Relaxed structures from a DFT study of Cr on Ru's site at the prismatic ⟨a⟩ edge dislocation in Ru (P63/mmc)

They can include metastable forms and reference structures, such as a clean host or a free molecule. Learned potentials proposed many of the starting structures, and made any amorphous part.

The defect in the dipole's cell (CrRu647), relaxed in PBEsol with the first 426 atoms held:
648
Lattice="36.5623 0 0 1.2785 27.9945 0 0 0 8.4954" pbc="T T T"
Ru 19.19 1.385 0.001
Ru 33.139 1.44 0.001
Ru 16.396 1.511 0.001
Ru 13.59 1.647 0.001
Ru 35.95 1.571 0.001
Ru 2.203 1.706 0.001
Ru 5.069 1.844 0.001
Ru 10.767 1.772 0.001
Ru 7.897 1.909 0.001
Ru 26.142 3.534 0.001
Ru 20.654 3.629 0.001
Ru 23.401 3.554 0.001
Ru 28.887 3.576 0.001
Ru 17.89 3.741 0.001
Ru 31.65 3.666 0.001
Ru 34.426 3.784 0.001
Ru 0.657 3.914 0.001
Ru 15.121 3.865 0.001
Ru 12.313 3.998 0.001
Ru 3.474 4.056 0.001
Ru 9.509 4.143 0.001
Ru 6.395 4.243 0.001
Ru 22.066 5.915 0.001
Ru 24.777 5.869 0.001
Ru 27.488 5.876 0.001
Ru 30.207 5.932 0.001
Ru 19.352 6 0.001
Ru 32.933 6.026 0.001
Ru 16.627 6.112 0.001
Ru 35.669 6.143 0.001
Ru 13.882 6.231 0.001
Ru 1.887 6.271 0.001
Ru 4.671 6.44 0
Ru 8.126 6.424 0.002
Ru 11.076 6.373 0.001
Ru 23.445 8.224 0.001
Ru 26.122 8.202 0.002
Ru 28.802 8.229 0.001
Ru 20.774 8.295 0.001
Ru 31.477 8.304 0.001
Ru 18.115 8.397 0.001
Ru 34.137 8.417 0.001
Ru 15.479 8.521 0.001
Ru 36.764 8.554 0.001
Ru 2.775 8.739 0.001
Ru 12.884 8.674 0.001
Ru 5.314 8.927 0
Ru 10.343 8.872 0.001
Ru 7.816 8.973 0
Ru 22.142 10.601 0.001
Ru 19.509 10.702 0.001
Ru 32.725 10.705 0.001
Ru 16.89 10.828 0.001
Ru 35.343 10.842 0.001
Ru 1.378 11.002 0.001
Ru 14.286 10.968 0.001
Ru 11.699 11.111 0
Ru 3.963 11.15 0
Ru 9.12 11.232 0
Ru 6.54 11.268 0
Ru 18.256 13.143 0.001
Ru 15.657 13.281 0.001
Ru 36.562 13.297 0.001
Ru 2.6 13.446 0.001
Ru 13.059 13.422 0.001
Ru 10.453 13.534 0
Ru 5.211 13.555 0
Ru 7.834 13.588 0
Ru 17.01 15.596 0.001
Ru 1.245 15.732 0.001
Ru 14.404 15.726 0.001
Ru 3.868 15.844 0.001
Ru 11.784 15.834 0.001
Ru 6.508 15.903 0
Ru 9.151 15.898 0
Ru 15.769 18.034 0.001
Ru 2.503 18.141 0.001
Ru 13.133 18.141 0.001
Ru 5.159 18.216 0.001
Ru 7.822 18.243 0
Ru 10.483 18.217 0.001
Ru 14.523 20.439 0.001
Ru 3.776 20.514 0.001
Ru 11.845 20.524 0.001
Ru 6.469 20.566 0.001
Ru 9.158 20.57 0.001
Ru 15.982 22.708 0.001
Ru 2.343 22.786 0.001
Ru 13.249 22.813 0.001
Ru 5.077 22.868 0.001
Ru 7.804 22.904 0.001
Ru 10.526 22.884 0.001
Ru 17.467 24.945 0.001
Ru 37.432 25.022 0.001
Ru 3.651 25.136 0.001
Ru 14.694 25.067 0.001
Ru 6.417 25.216 0.001
Ru 9.171 25.229 0.001
Ru 11.925 25.176 0.001
Ru 18.981 27.157 0.001
Ru 35.924 27.229 0.001
Ru 16.175 27.292 0.001
Ru 2.173 27.36 0.001
Ru 13.38 27.418 0.001
Ru 4.981 27.483 0.001
Ru 10.567 27.534 0.001
Ru 7.786 27.562 0.001
Ru 17.763 0.703 2.125
Ru 14.957 0.839 2.125
Ru 34.579 0.771 2.125
Ru 0.827 0.902 2.125
Ru 3.659 1.037 2.125
Ru 12.157 0.965 2.125
Ru 6.496 1.134 2.125
Ru 9.307 1.102 2.125
Ru 22.014 2.82 2.125
Ru 24.768 2.768 2.125
Ru 27.522 2.782 2.125
Ru 19.245 2.928 2.125
Ru 30.288 2.863 2.125
Ru 16.472 3.05 2.125
Ru 33.07 2.978 2.125
Ru 35.86 3.106 2.125
Ru 2.108 3.243 2.125
Ru 13.678 3.187 2.125
Ru 10.872 3.315 2.124
Ru 4.968 3.399 2.125
Ru 7.934 3.515 2.124
Ru 23.413 5.112 2.125
Ru 26.134 5.093 2.125
Ru 28.861 5.13 2.125
Ru 20.689 5.183 2.125
Ru 31.595 5.213 2.125
Ru 17.957 5.288 2.125
Ru 34.339 5.323 2.125
Ru 0.541 5.446 2.125
Ru 15.217 5.404 2.125
Ru 12.43 5.527 2.125
Ru 3.346 5.568 2.125
Ru 6.318 5.638 2.125
Ru 9.603 5.611 2.124
Ru 24.779 7.427 2.125
Ru 27.469 7.432 2.125
Ru 22.092 7.472 2.125
Ru 30.161 7.484 2.125
Ru 19.414 7.556 2.125
Ru 32.845 7.577 2.125
Ru 16.748 7.666 2.125
Ru 35.508 7.695 2.125
Ru 1.57 7.84 2.125
Ru 14.112 7.795 2.125
Ru 4.108 8.04 2.125
Ru 6.596 8.019 2.122
Ru 11.534 7.96 2.124
Ru 9.025 8.075 2.125
Ru 23.453 9.779 2.125
Ru 20.803 9.855 2.125
Ru 31.433 9.858 2.125
Ru 18.169 9.961 2.125
Ru 34.069 9.974 2.125
Ru 15.552 10.085 2.125
Ru 36.681 10.11 2.125
Ru 12.957 10.219 2.124
Ru 2.706 10.267 2.124
Ru 5.28 10.43 2.124
Ru 10.38 10.374 2.124
Ru 7.823 10.495 2.124
Ru 19.533 12.269 2.125
Ru 16.926 12.399 2.125
Ru 35.298 12.409 2.125
Ru 14.328 12.541 2.125
Ru 1.331 12.571 2.125
Ru 3.927 12.704 2.124
Ru 11.735 12.678 2.124
Ru 6.529 12.803 2.124
Ru 9.135 12.777 2.124
Ru 15.679 14.852 2.125
Ru 2.579 14.997 2.124
Ru 13.073 14.981 2.124
Ru 5.198 15.096 2.124
Ru 7.83 15.126 2.124
Ru 10.457 15.081 2.124
Ru 17.046 17.167 2.125
Ru 1.212 17.295 2.125
Ru 14.427 17.294 2.125
Ru 3.847 17.399 2.124
Ru 11.796 17.395 2.124
Ru 6.497 17.454 2.124
Ru 9.149 17.451 2.124
Ru 15.822 19.598 2.125
Ru 2.46 19.695 2.125
Ru 13.163 19.7 2.124
Ru 5.136 19.769 2.124
Ru 7.815 19.795 2.124
Ru 10.493 19.772 2.124
Ru 14.585 21.995 2.125
Ru 3.73 22.066 2.125
Ru 6.45 22.121 2.124
Ru 9.16 22.127 2.124
Ru 11.872 22.081 2.124
Ru 2.289 24.333 2.125
Ru 16.049 24.255 2.125
Ru 5.052 24.422 2.124
Ru 10.537 24.442 2.125
Ru 13.284 24.367 2.125
Ru 7.796 24.463 2.124
Ru 17.544 26.485 2.125
Ru 14.748 26.611 2.125
Ru 37.363 26.559 2.125
Ru 3.606 26.682 2.125
Ru 11.949 26.733 2.125
Ru 6.4 26.777 2.125
Ru 9.174 26.795 2.124
Ru 19.19 1.385 4.249
Ru 33.139 1.44 4.249
Ru 16.396 1.511 4.249
Ru 13.59 1.647 4.249
Ru 35.95 1.571 4.249
Ru 2.203 1.706 4.249
Ru 5.069 1.844 4.248
Ru 10.767 1.772 4.249
Ru 7.897 1.909 4.248
Ru 26.142 3.534 4.249
Ru 20.654 3.629 4.249
Ru 23.401 3.554 4.249
Ru 28.887 3.576 4.249
Ru 17.89 3.741 4.249
Ru 31.65 3.666 4.249
Ru 34.426 3.784 4.249
Ru 0.657 3.914 4.249
Ru 15.121 3.864 4.249
Ru 12.313 3.998 4.249
Ru 3.474 4.056 4.248
Ru 9.509 4.143 4.249
Ru 6.395 4.243 4.249
Ru 22.066 5.915 4.249
Ru 24.777 5.869 4.249
Ru 27.488 5.876 4.249
Ru 30.207 5.932 4.249
Ru 19.352 6 4.249
Ru 32.933 6.026 4.249
Ru 16.627 6.112 4.249
Ru 35.669 6.143 4.249
Ru 13.882 6.231 4.248
Ru 1.887 6.271 4.248
Ru 4.671 6.439 4.248
Ru 8.126 6.424 4.25
Ru 11.076 6.373 4.249
Ru 23.445 8.224 4.249
Ru 26.122 8.202 4.249
Ru 28.802 8.229 4.249
Ru 20.774 8.295 4.249
Ru 31.477 8.304 4.249
Ru 18.115 8.397 4.249
Ru 34.137 8.417 4.249
Ru 15.479 8.521 4.249
Ru 36.764 8.554 4.249
Ru 2.775 8.739 4.248
Ru 12.884 8.674 4.248
Ru 5.314 8.927 4.248
Ru 10.343 8.872 4.249
Ru 7.816 8.973 4.247
Ru 22.142 10.601 4.249
Ru 19.509 10.702 4.249
Ru 32.725 10.705 4.249
Ru 16.89 10.828 4.249
Ru 35.343 10.842 4.249
Ru 1.378 11.002 4.248
Ru 14.286 10.968 4.249
Ru 11.699 11.111 4.248
Ru 3.963 11.15 4.248
Ru 9.12 11.232 4.248
Ru 6.54 11.268 4.248
Ru 18.256 13.143 4.249
Ru 15.657 13.281 4.249
Ru 36.562 13.297 4.249
Ru 2.6 13.446 4.248
Ru 13.059 13.422 4.248
Ru 10.453 13.534 4.248
Ru 5.211 13.555 4.248
Ru 7.834 13.588 4.248
Ru 17.01 15.596 4.249
Ru 1.245 15.732 4.248
Ru 14.404 15.726 4.248
Ru 3.868 15.844 4.248
Ru 11.784 15.834 4.248
Ru 6.508 15.903 4.248
Ru 9.151 15.898 4.248
Ru 15.769 18.034 4.249
Ru 2.503 18.141 4.248
Ru 13.133 18.141 4.248
Ru 5.159 18.216 4.248
Ru 7.822 18.243 4.248
Ru 10.483 18.217 4.248
Ru 14.523 20.439 4.248
Ru 3.776 20.514 4.248
Ru 11.845 20.524 4.248
Ru 6.469 20.566 4.248
Ru 9.158 20.57 4.248
Ru 15.982 22.708 4.249
Ru 2.343 22.786 4.249
Ru 13.249 22.813 4.248
Ru 5.077 22.868 4.248
Ru 7.804 22.904 4.248
Ru 10.526 22.884 4.248
Ru 17.467 24.945 4.249
Ru 37.432 25.022 4.249
Ru 3.651 25.136 4.249
Ru 14.694 25.067 4.249
Ru 6.417 25.216 4.248
Ru 9.171 25.229 4.248
Ru 11.925 25.176 4.248
Ru 18.981 27.157 4.249
Ru 35.924 27.229 4.249
Ru 16.175 27.292 4.249
Ru 2.173 27.36 4.249
Ru 13.38 27.418 4.249
Ru 4.981 27.483 4.249
Ru 10.567 27.534 4.248
Ru 7.786 27.562 4.248
Ru 17.763 0.703 6.373
Ru 14.957 0.839 6.372
Ru 34.579 0.771 6.373
Ru 0.827 0.902 6.372
Ru 3.659 1.037 6.372
Ru 12.157 0.965 6.373
Ru 6.496 1.134 6.372
Ru 9.307 1.102 6.372
Ru 22.014 2.82 6.373
Ru 24.768 2.768 6.373
Ru 27.522 2.782 6.373
Ru 19.245 2.928 6.373
Ru 30.288 2.863 6.373
Ru 16.472 3.05 6.373
Ru 33.07 2.978 6.373
Ru 35.86 3.106 6.372
Ru 2.108 3.243 6.372
Ru 13.678 3.187 6.373
Ru 10.872 3.315 6.372
Ru 4.968 3.399 6.372
Ru 7.934 3.515 6.372
Ru 23.413 5.112 6.373
Ru 26.134 5.093 6.373
Ru 28.861 5.13 6.373
Ru 20.689 5.183 6.373
Ru 31.595 5.213 6.373
Ru 17.957 5.288 6.373
Ru 34.339 5.323 6.372
Ru 0.541 5.446 6.372
Ru 15.217 5.404 6.373
Ru 12.43 5.527 6.373
Ru 3.346 5.568 6.373
Ru 6.318 5.638 6.373
Ru 9.602 5.611 6.372
Ru 24.779 7.427 6.373
Ru 27.469 7.432 6.373
Ru 22.092 7.472 6.373
Ru 30.161 7.484 6.373
Ru 19.414 7.556 6.373
Ru 32.845 7.577 6.372
Ru 16.748 7.666 6.373
Ru 35.508 7.695 6.373
Ru 1.57 7.84 6.373
Ru 14.112 7.795 6.372
Ru 4.108 8.04 6.372
Ru 6.596 8.019 6.37
Ru 11.534 7.96 6.372
Ru 9.025 8.075 6.372
Ru 23.453 9.779 6.373
Ru 20.803 9.855 6.373
Ru 31.433 9.858 6.373
Ru 18.169 9.961 6.373
Ru 34.069 9.974 6.373
Ru 15.552 10.085 6.372
Ru 36.681 10.11 6.372
Ru 12.957 10.219 6.372
Ru 2.706 10.267 6.372
Ru 5.28 10.43 6.371
Ru 10.38 10.374 6.372
Ru 7.823 10.495 6.371
Ru 19.533 12.269 6.373
Ru 16.926 12.399 6.372
Ru 35.298 12.409 6.372
Ru 14.328 12.541 6.372
Ru 1.331 12.571 6.372
Ru 3.927 12.704 6.372
Ru 11.735 12.678 6.372
Ru 6.529 12.803 6.371
Ru 9.135 12.777 6.371
Ru 15.679 14.852 6.372
Ru 2.579 14.997 6.372
Ru 13.073 14.981 6.372
Ru 5.198 15.096 6.371
Ru 7.83 15.126 6.372
Ru 10.457 15.081 6.371
Ru 17.046 17.167 6.372
Ru 1.212 17.295 6.372
Ru 14.427 17.294 6.372
Ru 3.847 17.399 6.372
Ru 11.796 17.395 6.372
Ru 6.497 17.454 6.372
Ru 9.149 17.451 6.372
Ru 15.822 19.598 6.372
Ru 2.46 19.695 6.372
Ru 13.163 19.7 6.372
Ru 5.136 19.769 6.372
Ru 7.815 19.795 6.372
Ru 10.493 19.772 6.372
Ru 14.585 21.995 6.372
Ru 3.73 22.066 6.372
Ru 6.45 22.121 6.372
Ru 9.16 22.127 6.372
Ru 11.872 22.081 6.372
Ru 2.289 24.333 6.372
Ru 16.049 24.255 6.372
Ru 5.052 24.422 6.372
Ru 10.537 24.442 6.372
Ru 13.284 24.367 6.372
Ru 7.796 24.463 6.372
Ru 17.544 26.485 6.372
Ru 14.748 26.611 6.372
Ru 37.363 26.559 6.372
Ru 3.606 26.682 6.372
Ru 11.949 26.733 6.372
Ru 6.4 26.777 6.372
Ru 9.174 26.795 6.372
Ru 24.765 1.198 0.001
Ru 27.54 1.217 0.001
Ru 21.994 1.257 0.001
Ru 30.331 1.315 0.001
Ru 24.788 10.546 0.001
Ru 27.44 10.544 0.001
Ru 30.09 10.601 0.001
Ru 23.479 12.917 0.002
Ru 26.106 12.87 0.001
Ru 28.739 12.901 0.002
Ru 20.864 13.017 0.001
Ru 31.356 13.006 0.001
Ru 33.963 13.143 0.001
Ru 24.802 15.222 0.002
Ru 27.408 15.196 0.002
Ru 22.203 15.323 0.001
Ru 30.008 15.299 0.002
Ru 32.602 15.435 0.001
Ru 19.61 15.456 0.001
Ru 35.198 15.593 0.001
Ru 26.122 17.503 0.002
Ru 23.565 17.633 0.002
Ru 28.647 17.57 0.002
Ru 31.22 17.741 0.002
Ru 20.984 17.777 0.001
Ru 18.387 17.91 0.001
Ru 33.811 17.892 0.001
Ru 36.427 18.025 0.001
Ru 24.977 19.934 0.002
Cr 27.316 19.946 0.001
Ru 22.421 20.047 0.002
Ru 29.758 19.988 0.001
Ru 19.837 20.202 0.001
Ru 32.348 20.168 0.001
Ru 17.191 20.329 0.001
Ru 34.98 20.305 0.001
Ru 1.091 20.421 0.001
Ru 27.706 22.23 0.001
Ru 24.295 22.374 0.002
Ru 30.609 22.428 0.001
Ru 21.509 22.471 0.001
Ru 18.717 22.59 0.001
Ru 33.404 22.555 0.001
Ru 36.164 22.676 0.001
Ru 26.034 24.438 0.002
Ru 28.966 24.593 0.002
Ru 23.054 24.685 0.002
Ru 20.26 24.808 0.001
Ru 31.843 24.758 0.001
Ru 34.643 24.895 0.001
Ru 27.44 26.849 0.001
Ru 24.641 26.875 0.001
Ru 30.275 26.95 0.001
Ru 21.78 27.031 0.001
Ru 33.114 27.099 0.001
Ru 26.151 0.429 2.125
Ru 23.376 0.454 2.125
Ru 28.957 0.511 2.124
Ru 20.56 0.578 2.125
Ru 31.765 0.64 2.125
Ru 26.115 9.755 2.125
Ru 28.779 9.782 2.125
Ru 24.786 12.1 2.126
Ru 27.43 12.095 2.125
Ru 22.153 12.164 2.125
Ru 30.068 12.156 2.126
Ru 32.69 12.269 2.125
Ru 26.102 14.409 2.125
Ru 28.726 14.444 2.126
Ru 23.484 14.462 2.125
Ru 20.878 14.576 2.125
Ru 31.335 14.556 2.126
Ru 18.28 14.715 2.125
Ru 33.934 14.707 2.125
Ru 36.533 14.86 2.125
Ru 27.395 16.729 2.126
Ru 24.816 16.766 2.123
Ru 22.242 16.89 2.124
Ru 29.97 16.856 2.124
Ru 19.652 17.028 2.125
Ru 32.553 17.002 2.125
Ru 35.153 17.159 2.125
Ru 26.13 19.026 2.131
Ru 23.604 19.132 2.123
Ru 28.603 19.079 2.118
Ru 21.059 19.322 2.124
Ru 31.145 19.275 2.119
Ru 33.726 19.448 2.124
Ru 18.462 19.475 2.123
Ru 36.357 19.583 2.124
Ru 29.314 21.549 2.134
Ru 22.848 21.62 2.13
Ru 25.813 21.578 2.083
Ru 32.062 21.733 2.124
Ru 20.054 21.766 2.125
Ru 17.31 21.882 2.125
Ru 34.837 21.856 2.126
Ru 1.007 21.972 2.124
Ru 27.573 23.721 2.117
Ru 24.422 23.849 2.125
Ru 30.465 23.95 2.124
Ru 21.625 23.999 2.126
Ru 18.816 24.131 2.124
Ru 33.289 24.087 2.126
Ru 36.076 24.216 2.125
Ru 26.052 26.065 2.124
Ru 28.863 26.146 2.126
Ru 23.172 26.221 2.125
Ru 20.349 26.349 2.125
Ru 31.742 26.292 2.126
Ru 34.553 26.43 2.125
Ru 24.765 1.198 4.249
Ru 27.54 1.218 4.249
Ru 21.994 1.258 4.249
Ru 30.331 1.315 4.249
Ru 24.788 10.546 4.249
Ru 27.44 10.544 4.249
Ru 30.09 10.6 4.249
Ru 23.478 12.916 4.249
Ru 26.106 12.871 4.249
Ru 28.738 12.902 4.249
Ru 20.864 13.017 4.249
Ru 31.356 13.004 4.249
Ru 33.963 13.143 4.249
Ru 24.8 15.22 4.249
Ru 27.407 15.195 4.249
Ru 22.202 15.321 4.249
Ru 30.009 15.299 4.249
Ru 32.603 15.433 4.249
Ru 19.609 15.454 4.249
Ru 35.199 15.592 4.249
Ru 26.112 17.494 4.25
Ru 23.56 17.627 4.249
Ru 28.652 17.571 4.249
Ru 31.225 17.741 4.249
Ru 20.982 17.777 4.249
Ru 18.386 17.911 4.249
Ru 33.813 17.892 4.249
Ru 36.428 18.026 4.249
Ru 24.909 19.938 4.248
Ru 22.401 20.034 4.249
Ru 29.819 19.963 4.249
Ru 19.826 20.2 4.249
Ru 32.36 20.164 4.249
Ru 17.191 20.328 4.249
Ru 34.988 20.304 4.249
Ru 1.091 20.421 4.249
Ru 27.668 22.321 4.249
Ru 24.335 22.379 4.25
Ru 30.615 22.432 4.249
Ru 21.503 22.469 4.249
Ru 18.72 22.591 4.249
Ru 33.404 22.554 4.249
Ru 36.165 22.677 4.249
Ru 26.036 24.452 4.25
Ru 28.964 24.595 4.249
Ru 23.06 24.68 4.249
Ru 20.26 24.809 4.249
Ru 31.84 24.758 4.249
Ru 34.644 24.895 4.249
Ru 24.639 26.881 4.249
Ru 27.441 26.855 4.249
Ru 21.783 27.03 4.249
Ru 30.28 26.955 4.249
Ru 33.114 27.099 4.249
Ru 27.33 19.964 4.251
Ru 26.151 0.429 6.374
Ru 23.376 0.454 6.374
Ru 28.957 0.511 6.374
Ru 20.561 0.577 6.372
Ru 31.765 0.64 6.373
Ru 26.115 9.755 6.373
Ru 28.779 9.782 6.373
Ru 24.786 12.1 6.373
Ru 27.43 12.095 6.373
Ru 22.153 12.164 6.373
Ru 30.068 12.156 6.372
Ru 32.69 12.269 6.373
Ru 26.102 14.409 6.374
Ru 28.726 14.444 6.373
Ru 23.484 14.462 6.373
Ru 20.878 14.576 6.373
Ru 31.335 14.556 6.372
Ru 18.28 14.715 6.373
Ru 33.934 14.707 6.373
Ru 36.533 14.86 6.373
Ru 27.395 16.729 6.373
Ru 24.816 16.766 6.375
Ru 22.242 16.89 6.374
Ru 29.97 16.856 6.375
Ru 19.652 17.028 6.373
Ru 32.553 17.002 6.373
Ru 35.153 17.159 6.373
Ru 26.129 19.026 6.369
Ru 23.603 19.132 6.374
Ru 28.603 19.079 6.38
Ru 21.059 19.322 6.374
Ru 31.144 19.275 6.379
Ru 33.726 19.448 6.374
Ru 18.462 19.475 6.375
Ru 36.357 19.583 6.374
Ru 29.315 21.549 6.365
Ru 22.848 21.62 6.367
Ru 25.815 21.578 6.414
Ru 32.063 21.733 6.374
Ru 20.054 21.766 6.373
Ru 17.31 21.882 6.373
Ru 34.837 21.856 6.372
Ru 1.007 21.972 6.373
Ru 27.574 23.721 6.381
Ru 24.421 23.848 6.372
Ru 30.464 23.95 6.374
Ru 21.625 23.999 6.371
Ru 18.816 24.131 6.373
Ru 33.289 24.087 6.373
Ru 36.076 24.216 6.373
Ru 26.052 26.065 6.374
Ru 28.863 26.146 6.373
Ru 23.172 26.221 6.372
Ru 20.349 26.348 6.372
Ru 31.742 26.292 6.373
Ru 34.553 26.43 6.372
